Relaxed surfaces of Hf2S3 (Fddd)

Miller indices refer to the conventional cell with roughly a = 10.2 Å, b = 7.2 Å, c = 21.7 Å. A slab's termination, or an adsorbate's site, needn't be the most stable one. Unless it was free, the lattice is the bulk crystal's, which may come from another functional.

A (100) slab with H added as an adsorbate (1 H, 16 Hf and 24 S atoms), relaxed in RPBE with the first 20 atoms held:
41
Lattice="7.3289 0 0 -3.6644 10.8694 0 0 0 22.8026" pbc="T T F"
S 1.021 6.444 5.881
S 0.811 9.86 5.881
S 4.567 6.352 6.183
S -2.735 9.952 6.183
S 1.057 2.696 6.259
S 4.44 2.738 6.259
Hf -0.93 8.112 6.546
Hf 2.762 8.192 6.546
Hf 2.768 0.815 6.567
Hf 2.728 4.62 6.567
S 6.318 0.804 8.766
S -0.821 4.631 8.766
Hf 0.745 2.661 8.86
Hf 4.752 2.774 8.86
Hf 4.622 6.305 8.895
S 2.716 8.14 8.945
S -0.884 8.164 8.945
Hf -2.79 9.999 8.895
S 2.762 0.929 8.992
S 2.735 4.506 8.992
S 0.923 6.379 11.314
S 0.897 9.957 11.314
Hf 6.451 0.894 11.4
S 4.58 2.712 11.415
S 0.933 2.76 11.366
Hf -0.978 4.587 11.367
Hf -1.097 8.114 11.428
Hf 2.915 8.222 11.435
S 4.475 6.251 11.534
S -2.665 10.078 11.535
Hf 0.93 6.323 13.735
Hf 0.874 10.081 13.737
Hf 0.858 2.693 13.773
S -0.799 8.155 14.04
S 2.605 8.213 14.046
S 6.375 0.931 14.072
Hf 4.499 2.776 14.092
S -0.914 4.57 14.076
S 2.736 0.964 14.313
S 2.569 4.473 14.461
H 4.888 2.738 15.902

A (100) slab (16 Hf and 24 S atoms), relaxed in RPBE with the first 20 atoms held:
40
Lattice="7.3289 0 0 -3.6644 10.8694 0 0 0 22.8026" pbc="T T F"
S 1.021 6.444 5.881
S 0.811 9.86 5.881
S 4.567 6.352 6.183
S -2.735 9.952 6.183
S 1.057 2.696 6.259
S 4.44 2.738 6.259
Hf -0.93 8.112 6.546
Hf 2.762 8.192 6.546
Hf 2.768 0.815 6.567
Hf 2.728 4.62 6.567
S 6.318 0.804 8.766
S -0.821 4.631 8.766
Hf 0.745 2.661 8.86
Hf 4.752 2.774 8.86
Hf 4.622 6.305 8.895
S 2.716 8.14 8.945
S -0.884 8.164 8.945
Hf -2.79 9.999 8.895
S 2.762 0.929 8.992
S 2.735 4.506 8.992
S 0.934 6.36 11.311
S 0.902 9.942 11.31
Hf 6.454 0.868 11.411
S 0.949 2.729 11.357
S 4.551 2.704 11.357
Hf -0.954 4.567 11.41
Hf -1.079 8.092 11.446
Hf 2.915 8.21 11.445
S 4.486 6.241 11.536
S -2.65 10.062 11.536
Hf 0.941 6.245 13.737
Hf 0.902 10.057 13.736
Hf 0.913 2.673 13.758
Hf 4.589 2.753 13.756
S -0.769 8.127 14.041
S 2.611 8.171 14.042
S 6.404 0.921 14.122
S -0.9 4.509 14.122
S 2.853 1.002 14.42
S 2.648 4.424 14.424
